Relaxed surfaces of Lu4Hf3O12 (P-1)

Miller indices refer to the conventional cell with roughly a = 6.2 Å, b = 6.3 Å, c = 12.5 Å, alpha = 99.3°, beta = 99.3°, gamma = 99.4°. A slab's termination, or an adsorbate's site, needn't be the most stable one. Unless it was free, the lattice is the bulk crystal's, which may come from another functional.

A (10-4) slab with F added as an adsorbate (1 F, 18 Hf, 24 Lu and 72 O atoms, net moment 1 μB), relaxed in r2SCAN with the first 65 atoms held:
115
Lattice="6.3423 0 0 0.2122 25.4322 0 0 0 23.0544" pbc="T T F"
O 1.126 3.856 6.341
O 4.262 16.299 6.342
O 1.102 7.288 6.542
O 0.992 18.246 6.453
O 4.577 20.173 6.597
O 4.188 2.213 6.698
O 4.228 5.198 6.651
O 1.35 14.748 6.688
O 4.036 9.031 6.769
O 1.286 10.642 6.798
O 4.575 23.355 6.828
O 0.887 21.682 6.895
Lu 3.36 18.239 6.964
Hf 0.103 5.55 7.155
Lu 6.209 8.983 7.224
Lu 3.16 21.772 7.208
O 5.777 0.082 7.338
Lu 6.306 16.365 7.292
Lu 3.54 0.16 7.383
Lu 6.255 2.211 7.382
Hf 2.937 3.647 7.365
Lu 3.227 7.013 7.359
Lu 0.504 12.825 7.378
Hf 6.429 19.752 7.382
Hf 3.177 10.755 7.472
Hf 3.229 14.917 7.471
Hf 6.467 23.559 7.452
O 2.762 12.749 7.65
O 2.161 23.995 7.782
O 1.941 1.774 7.943
O 5.212 14.352 7.874
O 5.226 11.202 7.992
O 5.387 7.02 8.204
O 5.238 18.169 8.221
O 2.312 19.756 8.185
O 1.929 5.435 8.264
O 2.593 16.717 8.279
O 5.931 4.1 8.483
O 0.237 9.186 9.337
O 3.455 21.837 9.308
O 2.877 10.463 9.381
O 6.276 23.469 9.428
O 3.576 0.155 9.531
O 3.367 3.443 9.491
O 0.43 12.816 9.515
O 6.44 20.206 9.498
O 3.044 7.592 9.579
O 3.058 14.543 9.638
O 0.262 16.168 9.584
O 5.976 1.683 9.749
Hf 5.665 11.048 9.998
Lu 2.486 23.734 9.962
Lu 5.272 14.52 10.129
Hf 2.188 20.223 10.091
Lu 1.924 1.846 10.181
Hf 5.318 3.6 10.3
Lu 5.151 7.502 10.274
Lu 2.425 12.503 10.281
Hf 2.258 16.406 10.254
Lu 2.303 5.485 10.425
Lu 5.652 18.16 10.373
Hf 5.599 25.215 10.463
Hf 1.911 8.957 10.556
Lu 5.302 21.704 10.593
O 1.6 18.322 10.805
O 4.507 5.428 10.889
O 0.978 3.823 10.965
O 0.845 7.16 11.022
O 4.532 12.452 10.962
O 4 19.858 11.027
O 4.208 16.576 11.062
O 1.512 21.971 11.127
O 1.353 25.235 11.061
O 4.693 9.54 11.206
O 1.002 10.859 11.212
O 4.335 23.605 11.248
O 1.649 15.92 12.082
O 2.36 1.843 12.331
O 5.047 3.323 12.309
O 2.177 13.033 12.34
O 5.649 14.594 12.291
O 5.266 0.26 12.368
O 2.283 8.859 12.511
O 5.634 18.241 12.613
O 2.398 5.638 12.674
O 4.937 7.217 12.691
O 5.628 21.451 12.776
Hf 4.406 5.175 13.046
Hf 1.323 21.881 13.102
Hf 1.163 0.252 13.172
Lu 1.231 3.654 13.249
Lu 0.782 7.248 13.202
Lu 4.348 12.951 13.167
Hf 4.643 16.364 13.181
Lu 1.32 17.796 13.179
O 1.801 19.929 13.219
Lu 4.037 19.851 13.174
Hf 4.323 9.156 13.266
Lu 1.355 10.948 13.33
Lu 4.634 23.668 13.348
Hf 1.105 14.452 13.398
Lu 4.228 1.781 13.576
O 3.529 11.013 13.723
O 3.215 22.092 13.725
O 0.566 23.765 13.656
O 6.273 9.338 13.791
O 6.262 5.278 13.882
O 3.34 14.801 13.887
O 3.39 17.797 13.856
O 0.122 12.71 13.98
O 3.222 25.273 13.957
O 0.261 1.764 14.097
O 3.303 3.727 14.181
O 6.439 16.166 14.217
F 3.434 8.193 14.785

A (10-4) slab with F added as an adsorbate (1 F, 18 Hf, 24 Lu and 72 O atoms, net moment 1 μB), relaxed in r2SCAN with the first 65 atoms held:
115
Lattice="6.3423 0 0 0.2122 25.4322 0 0 0 23.0544" pbc="T T F"
O 1.126 3.856 6.341
O 4.262 16.299 6.342
O 1.102 7.288 6.542
O 0.992 18.246 6.453
O 4.577 20.173 6.597
O 4.188 2.213 6.698
O 4.228 5.198 6.651
O 1.35 14.748 6.688
O 4.036 9.031 6.769
O 1.286 10.642 6.798
O 4.575 23.355 6.828
O 0.887 21.682 6.895
Lu 3.36 18.239 6.964
Hf 0.103 5.55 7.155
Lu 6.209 8.983 7.224
Lu 3.16 21.772 7.208
O 5.777 0.082 7.338
Lu 6.306 16.365 7.292
Lu 3.54 0.16 7.383
Lu 6.255 2.211 7.382
Hf 2.937 3.647 7.365
Lu 3.227 7.013 7.359
Lu 0.504 12.825 7.378
Hf 6.429 19.752 7.382
Hf 3.177 10.755 7.472
Hf 3.229 14.917 7.471
Hf 6.467 23.559 7.452
O 2.762 12.749 7.65
O 2.161 23.995 7.782
O 1.941 1.774 7.943
O 5.212 14.352 7.874
O 5.226 11.202 7.992
O 5.387 7.02 8.204
O 5.238 18.169 8.221
O 2.312 19.756 8.185
O 1.929 5.435 8.264
O 2.593 16.717 8.279
O 5.931 4.1 8.483
O 0.237 9.186 9.337
O 3.455 21.837 9.308
O 2.877 10.463 9.381
O 6.276 23.469 9.428
O 3.576 0.155 9.531
O 3.367 3.443 9.491
O 0.43 12.816 9.515
O 6.44 20.206 9.498
O 3.044 7.592 9.579
O 3.058 14.543 9.638
O 0.262 16.168 9.584
O 5.976 1.683 9.749
Hf 5.665 11.048 9.998
Lu 2.486 23.734 9.962
Lu 5.272 14.52 10.129
Hf 2.188 20.223 10.091
Lu 1.924 1.846 10.181
Hf 5.318 3.6 10.3
Lu 5.151 7.502 10.274
Lu 2.425 12.503 10.281
Hf 2.258 16.406 10.254
Lu 2.303 5.485 10.425
Lu 5.652 18.16 10.373
Hf 5.599 25.215 10.463
Hf 1.911 8.957 10.556
Lu 5.302 21.704 10.593
O 1.6 18.322 10.805
O 4.517 5.464 10.914
O 0.972 3.839 10.968
O 0.804 7.19 11.039
O 4.532 12.41 10.975
O 4.044 19.81 10.983
O 1.352 25.265 11.037
O 4.221 16.542 11.069
O 1.481 21.931 11.139
O 4.701 9.542 11.174
O 0.996 10.819 11.219
O 4.338 23.628 11.242
O 1.652 15.902 12.075
O 2.358 1.855 12.328
O 4.996 3.301 12.281
O 5.663 14.552 12.287
O 5.259 0.281 12.362
O 2.201 12.976 12.353
O 2.354 8.802 12.561
O 5.656 18.219 12.632
O 2.367 5.657 12.677
O 5.559 21.491 12.72
O 4.816 7.255 12.903
O 1.902 19.879 13.002
Hf 1.147 0.247 13.147
Hf 4.351 5.096 13.083
Hf 4.404 9.247 13.083
Lu 4.057 19.847 13.146
Lu 0.735 7.183 13.177
Lu 4.361 12.972 13.194
Hf 4.665 16.314 13.189
Lu 1.35 17.806 13.157
Lu 1.272 3.645 13.261
Lu 1.374 11.016 13.332
Hf 1.266 21.801 13.315
Lu 4.656 23.668 13.336
Hf 1.141 14.448 13.402
Lu 4.225 1.778 13.596
O 0.577 23.801 13.568
O 3.246 22.071 13.695
O 6.295 9.358 13.754
O 3.547 10.968 13.79
O 3.419 17.775 13.824
O 6.232 5.262 13.867
O 3.37 14.796 13.9
O 3.222 25.275 13.933
O 0.139 12.707 14.01
O 0.245 1.771 14.086
O 3.316 3.719 14.212
O 6.466 16.122 14.212
F 0.583 21.271 15.082

A (10-4) slab with F added as an adsorbate (1 F, 18 Hf, 24 Lu and 72 O atoms, net moment 1 μB), relaxed in r2SCAN with the first 65 atoms held:
115
Lattice="6.3423 0 0 0.2122 25.4322 0 0 0 23.0544" pbc="T T F"
O 1.126 3.856 6.341
O 4.262 16.299 6.342
O 1.102 7.288 6.542
O 0.992 18.246 6.453
O 4.577 20.173 6.597
O 4.188 2.213 6.698
O 4.228 5.198 6.651
O 1.35 14.748 6.688
O 4.036 9.031 6.769
O 1.286 10.642 6.798
O 4.575 23.355 6.828
O 0.887 21.682 6.895
Lu 3.36 18.239 6.964
Hf 0.103 5.55 7.155
Lu 6.209 8.983 7.224
Lu 3.16 21.772 7.208
O 5.777 0.082 7.338
Lu 6.306 16.365 7.292
Lu 3.54 0.16 7.383
Lu 6.255 2.211 7.382
Hf 2.937 3.647 7.365
Lu 3.227 7.013 7.359
Lu 0.504 12.825 7.378
Hf 6.429 19.752 7.382
Hf 3.177 10.755 7.472
Hf 3.229 14.917 7.471
Hf 6.467 23.559 7.452
O 2.762 12.749 7.65
O 2.161 23.995 7.782
O 1.941 1.774 7.943
O 5.212 14.352 7.874
O 5.226 11.202 7.992
O 5.387 7.02 8.204
O 5.238 18.169 8.221
O 2.312 19.756 8.185
O 1.929 5.435 8.264
O 2.593 16.717 8.279
O 5.931 4.1 8.483
O 0.237 9.186 9.337
O 3.455 21.837 9.308
O 2.877 10.463 9.381
O 6.276 23.469 9.428
O 3.576 0.155 9.531
O 3.367 3.443 9.491
O 0.43 12.816 9.515
O 6.44 20.206 9.498
O 3.044 7.592 9.579
O 3.058 14.543 9.638
O 0.262 16.168 9.584
O 5.976 1.683 9.749
Hf 5.665 11.048 9.998
Lu 2.486 23.734 9.962
Lu 5.272 14.52 10.129
Hf 2.188 20.223 10.091
Lu 1.924 1.846 10.181
Hf 5.318 3.6 10.3
Lu 5.151 7.502 10.274
Lu 2.425 12.503 10.281
Hf 2.258 16.406 10.254
Lu 2.303 5.485 10.425
Lu 5.652 18.16 10.373
Hf 5.599 25.215 10.463
Hf 1.911 8.957 10.556
Lu 5.302 21.704 10.593
O 1.6 18.322 10.805
O 4.516 5.454 10.911
O 0.972 3.83 10.969
O 0.802 7.175 11.024
O 4.513 12.429 10.986
O 4.192 16.64 11.031
O 3.995 19.865 11.044
O 4.69 9.539 11.148
O 1.511 21.965 11.13
O 1.347 25.227 11.058
O 0.991 10.811 11.232
O 4.331 23.599 11.246
O 1.69 15.848 12.132
O 2.338 1.831 12.335
O 4.986 3.284 12.275
O 2.041 13.068 12.264
O 5.533 14.655 12.327
O 5.262 0.245 12.371
O 2.352 8.739 12.549
O 5.711 18.252 12.587
O 2.364 5.639 12.677
O 5.629 21.466 12.774
O 4.823 7.242 12.87
Hf 4.352 5.091 13.075
Hf 4.384 9.243 13.052
Hf 4.728 16.505 13.131
Hf 1.312 21.895 13.106
Hf 1.151 0.263 13.175
Lu 0.731 7.182 13.164
Lu 4.129 13.003 13.214
Lu 1.393 17.788 13.228
O 1.78 19.937 13.249
Lu 4.018 19.936 13.192
Lu 1.274 3.65 13.262
Lu 4.632 23.688 13.346
Lu 1.283 11.077 13.379
Hf 0.995 14.34 13.497
Lu 4.22 1.777 13.597
O 3.487 10.956 13.644
O 3.14 15.126 13.711
O 3.216 22.087 13.723
O 0.561 23.76 13.67
O 6.275 9.359 13.751
O 6.227 5.252 13.868
O 6.178 12.657 13.874
O 3.456 17.905 13.871
O 3.212 25.266 13.965
O 0.239 1.759 14.105
O 3.318 3.704 14.213
O 6.443 16.187 14.231
F 2.213 13.105 14.798

A (10-4) slab with F added as an adsorbate (1 F, 18 Hf, 24 Lu and 72 O atoms, net moment 0.9 μB), relaxed in r2SCAN with the first 65 atoms held:
115
Lattice="6.3423 0 0 0.2122 25.4322 0 0 0 23.0544" pbc="T T F"
O 1.126 3.856 6.341
O 4.262 16.299 6.342
O 1.102 7.288 6.542
O 0.992 18.246 6.453
O 4.577 20.173 6.597
O 4.188 2.213 6.698
O 4.228 5.198 6.651
O 1.35 14.748 6.688
O 4.036 9.031 6.769
O 1.286 10.642 6.798
O 4.575 23.355 6.828
O 0.887 21.682 6.895
Lu 3.36 18.239 6.964
Hf 0.103 5.55 7.155
Lu 6.209 8.983 7.224
Lu 3.16 21.772 7.208
O 5.777 0.082 7.338
Lu 6.306 16.365 7.292
Lu 3.54 0.16 7.383
Lu 6.255 2.211 7.382
Hf 2.937 3.647 7.365
Lu 3.227 7.013 7.359
Lu 0.504 12.825 7.378
Hf 6.429 19.752 7.382
Hf 3.177 10.755 7.472
Hf 3.229 14.917 7.471
Hf 6.467 23.559 7.452
O 2.762 12.749 7.65
O 2.161 23.995 7.782
O 1.941 1.774 7.943
O 5.212 14.352 7.874
O 5.226 11.202 7.992
O 5.387 7.02 8.204
O 5.238 18.169 8.221
O 2.312 19.756 8.185
O 1.929 5.435 8.264
O 2.593 16.717 8.279
O 5.931 4.1 8.483
O 0.237 9.186 9.337
O 3.455 21.837 9.308
O 2.877 10.463 9.381
O 6.276 23.469 9.428
O 3.576 0.155 9.531
O 3.367 3.443 9.491
O 0.43 12.816 9.515
O 6.44 20.206 9.498
O 3.044 7.592 9.579
O 3.058 14.543 9.638
O 0.262 16.168 9.584
O 5.976 1.683 9.749
Hf 5.665 11.048 9.998
Lu 2.486 23.734 9.962
Lu 5.272 14.52 10.129
Hf 2.188 20.223 10.091
Lu 1.924 1.846 10.181
Hf 5.318 3.6 10.3
Lu 5.151 7.502 10.274
Lu 2.425 12.503 10.281
Hf 2.258 16.406 10.254
Lu 2.303 5.485 10.425
Lu 5.652 18.16 10.373
Hf 5.599 25.215 10.463
Hf 1.911 8.957 10.556
Lu 5.302 21.704 10.593
O 1.6 18.322 10.805
O 4.518 5.461 10.914
O 0.972 3.837 10.966
O 0.804 7.188 11.038
O 4.531 12.406 10.975
O 4.225 16.521 11.043
O 4.015 19.848 11.012
O 1.35 25.238 11.057
O 4.7 9.54 11.175
O 0.995 10.816 11.219
O 1.499 21.941 11.151
O 4.335 23.635 11.23
O 1.641 15.907 12.076
O 2.351 1.844 12.328
O 4.994 3.293 12.278
O 5.657 14.543 12.285
O 5.27 0.259 12.375
O 2.201 12.969 12.351
O 2.353 8.798 12.561
O 5.641 18.166 12.593
O 2.367 5.653 12.677
O 5.595 21.564 12.727
O 4.816 7.25 12.902
Hf 4.352 5.092 13.082
Hf 4.402 9.243 13.083
Hf 1.286 21.854 13.143
Hf 1.157 0.248 13.174
Lu 0.734 7.18 13.177
Lu 4.363 12.96 13.195
Hf 4.66 16.291 13.163
Lu 1.302 17.822 13.224
Lu 1.273 3.643 13.259
Lu 1.372 11.015 13.332
O 1.77 19.931 13.346
Lu 4.657 23.69 13.334
Hf 1.152 14.451 13.398
Lu 4.082 19.897 13.366
Lu 4.222 1.776 13.598
O 3.202 22.15 13.623
O 3.379 17.741 13.724
O 0.582 23.78 13.677
O 6.293 9.354 13.753
O 3.545 10.961 13.791
O 6.231 5.257 13.865
O 3.36 14.78 13.897
O 0.14 12.705 14.006
O 3.226 25.288 13.958
O 0.25 1.766 14.095
O 3.317 3.713 14.211
O 6.459 16.115 14.211
F 5.165 19.95 15.063

A (10-4) slab with F added as an adsorbate (1 F, 18 Hf, 24 Lu and 72 O atoms, net moment 1 μB), relaxed in r2SCAN with the first 65 atoms held:
115
Lattice="6.3423 0 0 0.2122 25.4322 0 0 0 23.0544" pbc="T T F"
O 1.126 3.856 6.341
O 4.262 16.299 6.342
O 1.102 7.288 6.542
O 0.992 18.246 6.453
O 4.577 20.173 6.597
O 4.188 2.213 6.698
O 4.228 5.198 6.651
O 1.35 14.748 6.688
O 4.036 9.031 6.769
O 1.286 10.642 6.798
O 4.575 23.355 6.828
O 0.887 21.682 6.895
Lu 3.36 18.239 6.964
Hf 0.103 5.55 7.155
Lu 6.209 8.983 7.224
Lu 3.16 21.772 7.208
O 5.777 0.082 7.338
Lu 6.306 16.365 7.292
Lu 3.54 0.16 7.383
Lu 6.255 2.211 7.382
Hf 2.937 3.647 7.365
Lu 3.227 7.013 7.359
Lu 0.504 12.825 7.378
Hf 6.429 19.752 7.382
Hf 3.177 10.755 7.472
Hf 3.229 14.917 7.471
Hf 6.467 23.559 7.452
O 2.762 12.749 7.65
O 2.161 23.995 7.782
O 1.941 1.774 7.943
O 5.212 14.352 7.874
O 5.226 11.202 7.992
O 5.387 7.02 8.204
O 5.238 18.169 8.221
O 2.312 19.756 8.185
O 1.929 5.435 8.264
O 2.593 16.717 8.279
O 5.931 4.1 8.483
O 0.237 9.186 9.337
O 3.455 21.837 9.308
O 2.877 10.463 9.381
O 6.276 23.469 9.428
O 3.576 0.155 9.531
O 3.367 3.443 9.491
O 0.43 12.816 9.515
O 6.44 20.206 9.498
O 3.044 7.592 9.579
O 3.058 14.543 9.638
O 0.262 16.168 9.584
O 5.976 1.683 9.749
Hf 5.665 11.048 9.998
Lu 2.486 23.734 9.962
Lu 5.272 14.52 10.129
Hf 2.188 20.223 10.091
Lu 1.924 1.846 10.181
Hf 5.318 3.6 10.3
Lu 5.151 7.502 10.274
Lu 2.425 12.503 10.281
Hf 2.258 16.406 10.254
Lu 2.303 5.485 10.425
Lu 5.652 18.16 10.373
Hf 5.599 25.215 10.463
Hf 1.911 8.957 10.556
Lu 5.302 21.704 10.593
O 1.6 18.322 10.805
O 4.517 5.462 10.917
O 0.97 3.836 10.971
O 0.804 7.189 11.04
O 4.536 12.411 10.973
O 4.067 19.794 11
O 4.23 16.531 11.072
O 1.339 25.231 11.063
O 4.703 9.541 11.175
O 0.997 10.819 11.221
O 1.37 21.851 11.245
O 4.301 23.65 11.213
O 1.699 15.936 12.105
O 2.329 1.83 12.339
O 4.979 3.289 12.276
O 5.715 14.54 12.28
O 5.249 0.245 12.383
O 2.219 12.973 12.352
O 2.357 8.8 12.561
O 5.743 18.175 12.581
O 2.363 5.652 12.679
O 5.329 21.654 12.717
O 4.816 7.249 12.906
Hf 4.346 5.094 13.081
Hf 4.408 9.243 13.083
Hf 1.127 0.238 13.178
Lu 0.734 7.179 13.177
Lu 4.397 12.957 13.191
Hf 4.711 16.288 13.188
Lu 1.427 17.833 13.208
Lu 4.325 19.685 13.22
O 2.161 20.004 13.19
Lu 1.263 3.637 13.261
Lu 1.386 11.017 13.333
Hf 1.033 21.685 13.275
Lu 4.606 23.75 13.304
Hf 1.185 14.452 13.402
Lu 4.204 1.789 13.603
O 0.512 23.73 13.665
O 6.3 9.356 13.752
O 3.559 10.963 13.792
O 6.225 5.254 13.866
O 3.422 14.767 13.897
O 3.486 17.717 13.875
O 2.855 22.481 13.924
O 0.17 12.711 14.023
O 3.185 25.297 13.983
O 0.228 1.754 14.096
O 3.308 3.713 14.215
O 0.176 16.133 14.219
F 6.242 20.331 14.543

A (10-4) slab (18 Hf, 24 Lu and 72 O atoms), relaxed in r2SCAN with the first 65 atoms held:
114
Lattice="6.3423 0 0 0.2122 25.4322 0 0 0 23.0544" pbc="T T F"
O 1.126 3.856 6.341
O 4.262 16.299 6.342
O 1.102 7.288 6.542
O 0.992 18.246 6.453
O 4.577 20.173 6.597
O 4.188 2.213 6.698
O 4.228 5.198 6.651
O 1.35 14.748 6.688
O 4.036 9.031 6.769
O 1.286 10.642 6.798
O 4.575 23.355 6.828
O 0.887 21.682 6.895
Lu 3.36 18.239 6.964
Hf 0.103 5.55 7.155
Lu 6.209 8.983 7.224
Lu 3.16 21.772 7.208
O 5.777 0.082 7.338
Lu 6.306 16.365 7.292
Lu 3.54 0.16 7.383
Lu 6.255 2.211 7.382
Hf 2.937 3.647 7.365
Lu 3.227 7.013 7.359
Lu 0.504 12.825 7.378
Hf 6.429 19.752 7.382
Hf 3.177 10.755 7.472
Hf 3.229 14.917 7.471
Hf 6.467 23.559 7.452
O 2.762 12.749 7.65
O 2.161 23.995 7.782
O 1.941 1.774 7.943
O 5.212 14.352 7.874
O 5.226 11.202 7.992
O 5.387 7.02 8.204
O 5.238 18.169 8.221
O 2.312 19.756 8.185
O 1.929 5.435 8.264
O 2.593 16.717 8.279
O 5.931 4.1 8.483
O 0.237 9.186 9.337
O 3.455 21.837 9.308
O 2.877 10.463 9.381
O 6.276 23.469 9.428
O 3.576 0.155 9.531
O 3.367 3.443 9.491
O 0.43 12.816 9.515
O 6.44 20.206 9.498
O 3.044 7.592 9.579
O 3.058 14.543 9.638
O 0.262 16.168 9.584
O 5.976 1.683 9.749
Hf 5.665 11.048 9.998
Lu 2.486 23.734 9.962
Lu 5.272 14.52 10.129
Hf 2.188 20.223 10.091
Lu 1.924 1.846 10.181
Hf 5.318 3.6 10.3
Lu 5.151 7.502 10.274
Lu 2.425 12.503 10.281
Hf 2.258 16.406 10.254
Lu 2.303 5.485 10.425
Lu 5.652 18.16 10.373
Hf 5.599 25.215 10.463
Hf 1.911 8.957 10.556
Lu 5.302 21.704 10.593
O 1.6 18.322 10.805
O 4.517 5.462 10.916
O 0.97 3.838 10.969
O 0.803 7.19 11.039
O 4.532 12.414 10.975
O 4 19.85 11.023
O 4.209 16.563 11.063
O 1.512 21.969 11.126
O 1.348 25.232 11.056
O 4.699 9.544 11.173
O 0.996 10.82 11.218
O 4.333 23.601 11.246
O 1.643 15.906 12.072
O 2.337 1.838 12.333
O 4.985 3.29 12.276
O 5.645 14.571 12.29
O 5.263 0.25 12.369
O 2.188 12.986 12.35
O 2.349 8.805 12.563
O 5.633 18.232 12.611
O 2.363 5.655 12.68
O 5.627 21.443 12.772
O 4.813 7.257 12.902
Hf 4.346 5.089 13.082
Hf 4.399 9.252 13.082
Hf 1.32 21.879 13.102
Hf 1.146 0.254 13.172
Lu 0.729 7.182 13.176
Lu 4.348 12.994 13.195
Hf 4.638 16.359 13.189
Lu 1.32 17.795 13.172
Lu 4.035 19.846 13.171
O 1.797 19.925 13.215
Lu 1.268 3.641 13.262
Lu 1.366 11.024 13.33
Lu 4.628 23.665 13.346
Hf 1.13 14.456 13.4
Lu 4.215 1.767 13.59
O 3.212 22.083 13.726
O 0.558 23.756 13.66
O 6.288 9.365 13.756
O 3.539 10.976 13.784
O 6.225 5.259 13.866
O 3.347 14.808 13.904
O 3.387 17.793 13.856
O 0.131 12.719 14.013
O 3.21 25.265 13.957
O 0.241 1.761 14.101
O 3.312 3.708 14.211
O 6.449 16.15 14.213
